Relaxed crystal structures

ReBe8Sn3Si4P16 (I-4), relaxed in r2SCAN:
{"group": "I-4", "cell": {"a": 7.393, "c": 21.073}, "sites": [["Re", "2a", 0, 0, 0], ["Be", "4e", 0, 0, 0.2515], ["Be", "4f", 0, 0.5, 0.0018], ["Be", "8g", 0.2463, 0.2484, 0.124], ["Sn", "2b", 0, 0, 0.5], ["Sn", "2c", 0, 0.5, 0.25], ["Sn", "2d", 0, 0.5, 0.75], ["Si", "8g", 0.2489, 0.7507, 0.1245], ["P", "8g", 0.0028, 0.7424, 0.9383], ["P", "8g", 0.0049, 0.2224, 0.1842], ["P", "8g", 0.0061, 0.7235, 0.4333], ["P", "8g", 0.0068, 0.2262, 0.6822]]}

VBe8Sn3Si4P16 (I-4), relaxed in r2SCAN:
{"group": "I-4", "cell": {"a": 7.395, "c": 21.087}, "sites": [["V", "2a", 0, 0, 0], ["Be", "4e", 0, 0, 0.2513], ["Be", "4f", 0, 0.5, 0.0012], ["Be", "8g", 0.2475, 0.2482, 0.1243], ["Sn", "2b", 0, 0, 0.5], ["Sn", "2c", 0, 0.5, 0.25], ["Sn", "2d", 0, 0.5, 0.75], ["Si", "8g", 0.2483, 0.7507, 0.1243], ["P", "8g", 0.0022, 0.7399, 0.9368], ["P", "8g", 0.005, 0.2227, 0.1842], ["P", "8g", 0.0056, 0.2255, 0.6824], ["P", "8g", 0.0063, 0.7232, 0.4334]]}

MoBe8Sn4Si3P16 (I-4), relaxed in r2SCAN:
{"group": "I-4", "cell": {"a": 7.47, "c": 21.178}, "sites": [["Mo", "2a", 0, 0, 0], ["Be", "4e", 0, 0, 0.2479], ["Be", "4f", 0, 0.5, 0.0003], ["Be", "8g", 0.2457, 0.2466, 0.3735], ["Sn", "8g", 0.2476, 0.2496, 0.6254], ["Si", "2b", 0, 0, 0.5], ["Si", "2c", 0, 0.5, 0.25], ["Si", "2d", 0, 0.5, 0.75], ["P", "8g", 0.0256, 0.2539, 0.4414], ["P", "8g", 0.0259, 0.753, 0.1907], ["P", "8g", 0.0258, 0.7571, 0.6931], ["P", "8g", 0.0295, 0.2638, 0.9389]]}

VBe8Sn3Si4P16 (I-4), relaxed in HSEsol:
{"group": "I-4", "cell": {"a": 7.334, "c": 20.918}, "sites": [["V", "2a", 0, 0, 0], ["Be", "4e", 0, 0, 0.2515], ["Be", "4f", 0, 0.5, 0.0012], ["Be", "8g", 0.2473, 0.2478, 0.1243], ["Sn", "2b", 0, 0, 0.5], ["Sn", "2c", 0, 0.5, 0.25], ["Sn", "2d", 0, 0.5, 0.75], ["Si", "8g", 0.2482, 0.7507, 0.1244], ["P", "8g", 0.0031, 0.7393, 0.9369], ["P", "8g", 0.0058, 0.2222, 0.1844], ["P", "8g", 0.0065, 0.2255, 0.6825], ["P", "8g", 0.0072, 0.7229, 0.4334]]}

MnBe8Sn3Si4P16 (I-4), relaxed in r2SCAN:
{"group": "I-4", "cell": {"a": 7.407, "c": 20.944}, "sites": [["Mn", "2a", 0, 0, 0], ["Be", "4e", 0, 0, 0.2515], ["Be", "4f", 0, 0.5, 0.0018], ["Be", "8g", 0.2469, 0.247, 0.1236], ["Sn", "2b", 0, 0, 0.5], ["Sn", "2c", 0, 0.5, 0.25], ["Sn", "2d", 0, 0.5, 0.75], ["Si", "8g", 0.2464, 0.249, 0.8767], ["P", "8g", 0.0042, 0.2218, 0.1838], ["P", "8g", 0.0044, 0.7335, 0.9385], ["P", "8g", 0.0055, 0.7237, 0.4332], ["P", "8g", 0.0058, 0.2263, 0.682]]}

CrBe8Sn4Si3P16 (I-4), relaxed in r2SCAN:
{"group": "I-4", "cell": {"a": 7.456, "c": 21.087}, "sites": [["Cr", "2a", 0, 0, 0], ["Be", "4e", 0, 0, 0.2491], ["Be", "4f", 0, 0.5, 0.0003], ["Be", "8g", 0.2476, 0.2483, 0.3743], ["Sn", "8g", 0.2484, 0.7493, 0.8754], ["Si", "2b", 0, 0, 0.5], ["Si", "2c", 0, 0.5, 0.25], ["Si", "2d", 0, 0.5, 0.75], ["P", "8g", 0.0255, 0.2543, 0.4413], ["P", "8g", 0.026, 0.754, 0.191], ["P", "8g", 0.0256, 0.7556, 0.6921], ["P", "8g", 0.0293, 0.258, 0.9408]]}

WBe8Sn3Si4P16 (I-4), relaxed in r2SCAN:
{"group": "I-4", "cell": {"a": 7.416, "c": 21.064}, "sites": [["W", "2a", 0, 0, 0], ["Be", "4e", 0, 0, 0.251], ["Be", "4f", 0, 0.5, 0.0011], ["Be", "8g", 0.2477, 0.2491, 0.1243], ["Sn", "2b", 0, 0, 0.5], ["Sn", "2c", 0, 0.5, 0.25], ["Sn", "2d", 0, 0.5, 0.75], ["Si", "8g", 0.2492, 0.7506, 0.1247], ["P", "8g", 0.0026, 0.7352, 0.9371], ["P", "8g", 0.0048, 0.2228, 0.184], ["P", "8g", 0.0054, 0.7236, 0.4334], ["P", "8g", 0.006, 0.2255, 0.6827]]}

CuBe8Sn4Si3P16 (I-4), relaxed in r2SCAN:
{"group": "I-4", "cell": {"a": 7.452, "c": 20.943}, "sites": [["Cu", "2a", 0, 0, 0], ["Be", "4e", 0, 0, 0.2491], ["Be", "4f", 0, 0.5, 0.0012], ["Be", "8g", 0.2487, 0.2501, 0.6243], ["Sn", "8g", 0.2434, 0.2521, 0.8769], ["Si", "2b", 0, 0, 0.5], ["Si", "2c", 0, 0.5, 0.25], ["Si", "2d", 0, 0.5, 0.75], ["P", "8g", 0.0254, 0.2451, 0.1904], ["P", "8g", 0.0246, 0.7462, 0.441], ["P", "8g", 0.0263, 0.2445, 0.6918], ["P", "8g", 0.0302, 0.739, 0.9437]]}

RuBe8Sn3Si4P16 (I-4), relaxed in r2SCAN:
{"group": "I-4", "cell": {"a": 7.387, "c": 20.962}, "sites": [["Ru", "2a", 0, 0, 0], ["Be", "4e", 0, 0, 0.2527], ["Be", "4f", 0, 0.5, 0.0012], ["Be", "8g", 0.2451, 0.2473, 0.1234], ["Sn", "2b", 0, 0, 0.5], ["Sn", "2c", 0, 0.5, 0.25], ["Sn", "2d", 0, 0.5, 0.75], ["Si", "8g", 0.2467, 0.7532, 0.1237], ["P", "8g", 0.0045, 0.7432, 0.9396], ["P", "8g", 0.0053, 0.2213, 0.1845], ["P", "8g", 0.0054, 0.7226, 0.4333], ["P", "8g", 0.0061, 0.228, 0.6811]]}
